Relaxed structures from a DFT study of these cases:
- the etch step (*Si)3SiH + H2O2(g) → (*Si)3Si(OH) + H2O(g) (H2O2 replacing H) on Si(111), with one H on each top Si atom
- the etch step H2O2(g) → H2O (near the surface, with no covalent bond to it) + O (on a further Si and a further H), with the surface's Si-H parted (the first reaction of H2O2 near the Si-H end group's bond of (*Si)3SiH) on Si(111), with one H on each top Si atom

They can include metastable forms and reference structures, such as a clean host or a free molecule. Learned potentials proposed many of the starting structures, and made any amorphous part.

A slab (H18OSi54), relaxed in r2SCAN+rVV10 with the first 27 atoms held:
73
Lattice="11.531 0 0 -5.7655 9.9861 0 0 0 22.5" pbc="T T F"
H 1.922 1.11 6
H 5.765 1.11 6
H 9.609 1.11 6
H 0 4.438 6
H 3.844 4.438 6
H 7.687 4.438 6
H -1.922 7.767 6
H 1.922 7.767 6
H 5.766 7.767 6
Si 1.922 1.11 7.496
Si 5.765 1.11 7.496
Si 9.609 1.11 7.496
Si 0 4.438 7.496
Si 3.844 4.438 7.496
Si 7.687 4.438 7.496
Si -1.922 7.767 7.496
Si 1.922 7.767 7.496
Si 5.766 7.767 7.496
Si 0 0 8.28
Si 3.844 0 8.28
Si 7.687 0 8.28
Si -1.922 3.329 8.28
Si 1.922 3.329 8.28
Si 5.766 3.329 8.28
Si -3.844 6.657 8.28
Si 0 6.657 8.28
Si 3.844 6.657 8.28
Si 0.001 0 10.63
Si 3.844 0 10.631
Si 7.687 0 10.629
Si -1.921 3.328 10.63
Si 1.922 3.327 10.629
Si 5.766 3.327 10.629
Si -3.842 6.657 10.629
Si 0 6.657 10.629
Si 3.844 6.658 10.627
Si 0.001 2.218 11.418
Si 3.844 2.221 11.418
Si 7.688 2.218 11.418
Si -1.921 5.546 11.417
Si 1.924 5.546 11.41
Si 5.765 5.547 11.409
Si -3.843 8.875 11.418
Si 0.001 8.875 11.418
Si 3.845 8.877 11.414
Si 0.002 2.218 13.77
Si 3.844 2.213 13.772
Si 7.687 2.217 13.77
Si -1.92 5.544 13.768
Si 1.928 5.54 13.761
Si 5.762 5.54 13.76
Si -3.842 8.875 13.771
Si 0 8.875 13.77
Si 3.845 8.876 13.765
Si 1.922 1.106 14.537
Si 5.768 1.106 14.536
Si 9.611 1.108 14.529
Si 0.004 4.438 14.529
Si 3.846 4.425 14.548
Si 7.687 4.437 14.529
Si -1.92 7.762 14.531
Si 1.924 7.76 14.521
Si 5.766 7.76 14.521
H 1.919 1.1 16.031
H 5.772 1.1 16.031
H 9.611 1.104 16.025
H 0.003 4.441 16.025
H 7.688 4.441 16.024
H -1.92 7.762 16.027
H 1.932 7.758 16.019
H 5.759 7.756 16.019
O 3.847 4.318 16.207
H 3.867 5.141 16.702

A slab (H18OSi54), relaxed in r2SCAN+rVV10 with the first 27 atoms held:
73
Lattice="11.531 0 0 -5.7655 9.9861 0 0 0 22.5" pbc="T T F"
H 1.922 1.11 6
H 5.765 1.11 6
H 9.609 1.11 6
H 0 4.438 6
H 3.844 4.438 6
H 7.687 4.438 6
H -1.922 7.767 6
H 1.922 7.767 6
H 5.766 7.767 6
Si 1.922 1.11 7.496
Si 5.765 1.11 7.496
Si 9.609 1.11 7.496
Si 0 4.438 7.496
Si 3.844 4.438 7.496
Si 7.687 4.438 7.496
Si -1.922 7.767 7.496
Si 1.922 7.767 7.496
Si 5.766 7.767 7.496
Si 0 0 8.28
Si 3.844 0 8.28
Si 7.687 0 8.28
Si -1.922 3.329 8.28
Si 1.922 3.329 8.28
Si 5.766 3.329 8.28
Si -3.844 6.657 8.28
Si 0 6.657 8.28
Si 3.844 6.657 8.28
Si 0.001 0 10.63
Si 3.844 0 10.63
Si -1.921 3.328 10.63
Si 1.922 3.328 10.629
Si 5.766 3.325 10.628
Si -3.842 6.658 10.629
Si 0.001 6.657 10.63
Si 3.841 6.658 10.628
Si 1.922 9.985 10.63
Si 0.001 2.218 11.418
Si 3.843 2.22 11.416
Si 7.689 2.218 11.416
Si -1.921 5.547 11.418
Si 1.924 5.544 11.417
Si 5.764 5.546 11.404
Si -3.843 8.876 11.418
Si 0.001 8.876 11.418
Si 3.845 8.876 11.417
Si 0.003 2.219 13.769
Si 3.845 2.225 13.769
Si 7.688 2.216 13.768
Si -1.916 5.547 13.77
Si 1.928 5.544 13.77
Si 5.766 5.547 13.752
Si -3.84 8.879 13.77
Si 0.003 8.876 13.77
Si 3.843 8.875 13.769
Si 1.926 1.111 14.533
Si 5.765 1.109 14.53
Si 9.612 1.109 14.53
Si 0.005 4.437 14.534
Si 7.689 4.438 14.52
Si -1.919 7.766 14.531
Si 1.923 7.763 14.532
Si 5.769 7.765 14.522
Si 3.853 4.443 14.552
H 1.923 1.106 16.028
H 5.77 1.107 16.026
H 9.611 1.108 16.025
H -0.001 4.436 16.028
H 7.677 4.442 16.018
H -1.92 7.766 16.027
H 1.923 7.769 16.027
H 5.768 7.753 16.019
O 3.813 4.434 16.215
H 4.574 4.792 16.678

A slab (H18OSi54), relaxed in r2SCAN+rVV10 with the first 27 atoms held:
73
Lattice="11.531 0 0 -5.7655 9.9861 0 0 0 22.5" pbc="T T F"
H 1.922 1.11 6
H 5.766 1.11 6
H 9.609 1.11 6
H 0 4.438 6
H 3.844 4.438 6
H 7.687 4.438 6
H -1.922 7.767 6
H 1.922 7.767 6
H 5.766 7.767 6
Si 1.922 1.11 7.496
Si 5.766 1.11 7.496
Si 9.609 1.11 7.496
Si 0 4.438 7.496
Si 3.844 4.438 7.496
Si 7.687 4.438 7.496
Si -1.922 7.767 7.496
Si 1.922 7.767 7.496
Si 5.766 7.767 7.496
Si 0 0 8.28
Si 3.844 0 8.28
Si 7.687 0 8.28
Si -1.922 3.329 8.28
Si 1.922 3.329 8.28
Si 5.766 3.329 8.28
Si -3.844 6.658 8.28
Si 0 6.658 8.28
Si 3.844 6.658 8.28
Si 0 -0.001 10.629
Si 3.844 -0.001 10.629
Si 7.688 0 10.63
Si -1.923 3.33 10.629
Si 1.921 3.328 10.627
Si 5.767 3.329 10.629
Si -3.844 6.657 10.631
Si 0 6.658 10.629
Si 3.845 6.659 10.629
Si 0 2.219 11.414
Si 3.844 2.22 11.41
Si 7.688 2.219 11.418
Si -1.921 5.548 11.418
Si 1.924 5.547 11.41
Si 5.764 5.546 11.417
Si -3.843 8.877 11.418
Si 0.001 8.877 11.417
Si 3.844 8.877 11.418
Si 0 2.219 13.764
Si 3.848 2.226 13.76
Si 7.688 2.22 13.77
Si -1.921 5.549 13.771
Si 1.931 5.547 13.76
Si 5.771 5.55 13.771
Si -3.842 8.876 13.771
Si 0.003 8.878 13.768
Si 3.846 8.876 13.77
Si 1.927 1.112 14.521
Si 5.765 1.11 14.529
Si 9.611 1.109 14.529
Si 0.006 4.439 14.521
Si 3.856 4.444 14.547
Si 7.691 4.438 14.536
Si -1.918 7.768 14.531
Si 1.923 7.764 14.529
Si 5.768 7.769 14.536
H 1.925 1.12 16.019
H 5.763 1.107 16.024
H 9.614 1.112 16.025
H 0.013 4.434 16.019
H 7.697 4.438 16.031
H -1.917 7.768 16.027
H 1.919 7.763 16.024
H 5.772 7.773 16.031
O 3.95 4.498 16.206
H 3.239 4.084 16.703

A slab (H20O2Si54), relaxed in r2SCAN+rVV10 with the first 27 atoms held:
76
Lattice="11.531 0 0 -5.7655 9.9861 0 0 0 25" pbc="T T F"
H 1.922 1.11 6
H 5.765 1.11 6
H 9.609 1.11 6
H 0 4.438 6
H 3.844 4.438 6
H 7.687 4.438 6
H -1.922 7.767 6
H 1.922 7.767 6
H 5.766 7.767 6
Si 1.922 1.11 7.496
Si 5.765 1.11 7.496
Si 9.609 1.11 7.496
Si 0 4.438 7.496
Si 3.844 4.438 7.496
Si 7.687 4.438 7.496
Si -1.922 7.767 7.496
Si 1.922 7.767 7.496
Si 5.766 7.767 7.496
Si 0 0 8.28
Si 3.844 0 8.28
Si 7.687 0 8.28
Si -1.922 3.329 8.28
Si 1.922 3.329 8.28
Si 5.766 3.329 8.28
Si -3.844 6.657 8.28
Si 0 6.657 8.28
Si 3.844 6.657 8.28
Si 0 0 10.63
Si 3.843 0.001 10.629
Si 7.689 0.002 10.63
Si 1.922 3.327 10.63
Si 5.765 3.327 10.632
Si 9.607 3.325 10.631
Si -3.844 6.658 10.628
Si 0.003 6.654 10.623
Si 3.844 6.658 10.629
Si 0 2.218 11.42
Si 3.844 2.218 11.424
Si 7.686 2.219 11.429
Si -1.918 5.548 11.405
Si 1.924 5.546 11.414
Si 5.766 5.547 11.415
Si -3.843 8.876 11.417
Si 0.001 8.872 11.403
Si 3.845 8.876 11.417
Si 0.003 8.867 13.747
Si 0.001 2.219 13.772
Si 3.841 2.22 13.779
Si 7.688 2.219 13.789
Si 1.925 5.546 13.764
Si -1.91 5.553 13.75
Si 5.764 5.551 13.766
Si -3.842 8.877 13.768
Si 3.844 8.877 13.769
Si 1.921 1.107 14.538
Si 5.76 1.091 14.518
Si 9.614 1.107 14.54
Si 0.003 4.439 14.53
Si 3.844 4.44 14.538
Si 7.7 4.453 14.512
Si -1.918 7.767 14.523
Si 1.923 7.765 14.525
Si 5.768 7.768 14.531
H 5.735 1.01 16.012
H 1.919 1.103 16.033
H 9.616 1.1 16.036
H -0.004 4.448 16.024
H 3.83 4.459 16.033
H 7.751 4.503 16.007
H -1.908 7.761 16.017
H 1.913 7.77 16.021
H 5.768 7.763 16.026
H 6.202 4.045 17
H 6.927 1.785 17.241
O 5.827 3.291 17.481
O 7.04 2.567 17.804

A slab (H20O2Si54), relaxed in r2SCAN+rVV10 with the first 27 atoms held:
76
Lattice="11.531 0 0 -5.7655 9.9861 0 0 0 25" pbc="T T F"
H 1.922 1.11 6
H 5.765 1.11 6
H 9.609 1.11 6
H 0 4.438 6
H 3.844 4.438 6
H 7.687 4.438 6
H -1.922 7.767 6
H 1.922 7.767 6
H 5.766 7.767 6
Si 1.922 1.11 7.496
Si 5.765 1.11 7.496
Si 9.609 1.11 7.496
Si 0 4.438 7.496
Si 3.844 4.438 7.496
Si 7.687 4.438 7.496
Si -1.922 7.767 7.496
Si 1.922 7.767 7.496
Si 5.766 7.767 7.496
Si 0 0 8.28
Si 3.844 0 8.28
Si 7.687 0 8.28
Si -1.922 3.329 8.28
Si 1.922 3.329 8.28
Si 5.766 3.329 8.28
Si -3.844 6.657 8.28
Si 0 6.657 8.28
Si 3.844 6.657 8.28
Si 0.003 0.001 10.627
Si 3.843 0.002 10.63
Si 7.687 0.002 10.629
Si -1.921 3.33 10.629
Si 1.922 3.331 10.631
Si 5.765 3.329 10.629
Si -3.843 6.659 10.628
Si 0 6.658 10.631
Si 3.842 6.657 10.63
Si 0.001 2.219 11.413
Si 3.844 2.221 11.418
Si 7.688 2.221 11.416
Si -1.922 5.549 11.417
Si 1.921 5.549 11.428
Si 5.767 5.549 11.413
Si -3.842 8.877 11.418
Si 0 8.878 11.416
Si 3.847 8.878 11.407
Si 0.002 2.221 13.761
Si 3.843 2.22 13.771
Si 7.689 2.222 13.767
Si -1.919 5.547 13.767
Si 1.915 5.542 13.786
Si 5.767 5.548 13.763
Si -3.839 8.878 13.77
Si -0.006 8.881 13.769
Si 3.852 8.882 13.754
Si 1.92 1.111 14.532
Si 5.768 1.113 14.531
Si 9.613 1.111 14.524
Si -0.009 4.43 14.545
Si 3.85 4.439 14.534
Si 7.689 4.441 14.529
Si -1.92 7.763 14.537
Si 1.928 7.778 14.508
Si 5.768 7.767 14.524
H 1.918 1.112 16.027
H 5.77 1.107 16.027
H 9.615 1.103 16.02
H -0.036 4.403 16.034
H 3.87 4.441 16.03
H 7.687 4.443 16.025
H -1.919 7.766 16.032
H 1.947 7.825 16.008
H 5.756 7.766 16.021
H 2.245 6.227 16.964
O 1.889 5.594 17.609
O 0.598 6.199 17.874
H 0.747 6.549 18.761

A slab (H20O2Si54), relaxed in r2SCAN+rVV10 with the first 27 atoms held:
76
Lattice="11.531 0 0 -5.7655 9.9861 0 0 0 25" pbc="T T F"
H 1.922 1.11 6
H 5.765 1.11 6
H 9.609 1.11 6
H 0 4.438 6
H 3.844 4.438 6
H 7.687 4.438 6
H -1.922 7.767 6
H 1.922 7.767 6
H 5.766 7.767 6
Si 1.922 1.11 7.496
Si 5.765 1.11 7.496
Si 9.609 1.11 7.496
Si 0 4.438 7.496
Si 3.844 4.438 7.496
Si 7.687 4.438 7.496
Si -1.922 7.767 7.496
Si 1.922 7.767 7.496
Si 5.766 7.767 7.496
Si 0 0 8.28
Si 3.844 0 8.28
Si 7.687 0 8.28
Si -1.922 3.329 8.28
Si 1.922 3.329 8.28
Si 5.766 3.329 8.28
Si -3.844 6.657 8.28
Si 0 6.657 8.28
Si 3.844 6.657 8.28
Si 7.688 0 10.628
Si -1.922 3.329 10.629
Si 1.922 3.335 10.632
Si 5.766 3.329 10.628
Si -3.843 6.657 10.629
Si 0.005 6.654 10.632
Si 3.84 6.655 10.633
Si -5.765 9.985 10.627
Si -1.924 9.984 10.626
Si 0.002 2.218 11.41
Si 3.843 2.217 11.405
Si 7.688 2.219 11.415
Si -1.92 5.548 11.415
Si 1.924 5.549 11.446
Si 5.766 5.548 11.416
Si -3.844 8.875 11.417
Si -0.001 8.876 11.408
Si 3.845 8.876 11.413
Si 0 2.218 13.759
Si 3.845 2.217 13.752
Si 7.688 2.219 13.766
Si -1.922 5.547 13.766
Si 5.767 5.547 13.767
Si 1.925 5.552 13.813
Si -3.846 8.872 13.769
Si 0.001 8.876 13.755
Si 3.843 8.876 13.762
Si 1.924 1.11 14.519
Si 5.764 1.107 14.519
Si 9.612 1.108 14.523
Si -0.006 4.431 14.535
Si 3.856 4.425 14.533
Si 7.689 4.438 14.528
Si -1.918 7.767 14.526
Si 1.92 7.785 14.541
Si 5.762 7.765 14.532
H 1.927 1.121 16.016
H 5.758 1.105 16.016
H 9.617 1.109 16.019
H -0.053 4.393 16.03
H 3.91 4.37 16.024
H 7.69 4.437 16.024
H -1.913 7.769 16.022
H 5.762 7.767 16.028
H 1.911 7.864 16.028
O 1.845 5.619 17.399
H 1.983 4.683 17.6
O 3.129 6.163 17.808
H 2.842 6.759 18.513

A slab (H20O2Si54), relaxed in r2SCAN+rVV10 with the first 27 atoms held:
76
Lattice="11.531 0 0 -5.7655 9.9861 0 0 0 25" pbc="T T F"
H 1.922 1.11 6
H 5.765 1.11 6
H 9.609 1.11 6
H 0 4.438 6
H 3.844 4.438 6
H 7.687 4.438 6
H -1.922 7.767 6
H 1.922 7.767 6
H 5.766 7.767 6
Si 1.922 1.11 7.496
Si 5.765 1.11 7.496
Si 9.609 1.11 7.496
Si 0 4.438 7.496
Si 3.844 4.438 7.496
Si 7.687 4.438 7.496
Si -1.922 7.767 7.496
Si 1.922 7.767 7.496
Si 5.766 7.767 7.496
Si 0 0 8.28
Si 3.844 0 8.28
Si 7.687 0 8.28
Si -1.922 3.329 8.28
Si 1.922 3.329 8.28
Si 5.766 3.329 8.28
Si -3.844 6.657 8.28
Si 0 6.657 8.28
Si 3.844 6.657 8.28
Si -0.001 0.003 10.63
Si 3.845 0.003 10.63
Si 7.688 0 10.629
Si -1.919 3.325 10.63
Si 1.92 3.328 10.634
Si 5.764 3.325 10.63
Si -3.842 6.657 10.619
Si 0.003 6.658 10.63
Si 3.841 6.658 10.63
Si 0.002 2.219 11.433
Si 3.842 2.22 11.43
Si 7.688 2.218 11.416
Si -1.922 5.547 11.404
Si 1.922 5.546 11.427
Si 5.769 5.548 11.398
Si -3.843 8.873 11.401
Si 0.001 8.877 11.418
Si 3.844 8.877 11.417
Si -1.922 5.549 13.749
Si 5.775 5.551 13.741
Si -3.843 8.874 13.744
Si 0.006 2.214 13.793
Si 3.837 2.211 13.789
Si 7.69 2.217 13.767
Si 1.918 5.547 13.785
Si -0.001 8.876 13.771
Si 3.846 8.876 13.768
Si 1.921 1.086 14.548
Si 5.77 1.109 14.535
Si 9.608 1.107 14.538
Si -0.012 4.442 14.535
Si 3.86 4.446 14.513
Si 7.69 4.44 14.517
Si -1.927 7.764 14.519
Si 1.924 7.77 14.533
Si 5.772 7.764 14.517
H 1.93 0.996 16.034
H 5.776 1.109 16.032
H 9.596 1.101 16.033
H -0.09 4.495 16.027
H 3.951 4.513 16.008
H 7.683 4.451 16.013
H -1.939 7.763 16.015
H 1.924 7.774 16.03
H 5.782 7.754 16.012
O 1.813 3.301 17.111
H 3.684 3.121 17.239
H 1.587 4.07 17.653
O 2.974 2.796 17.817
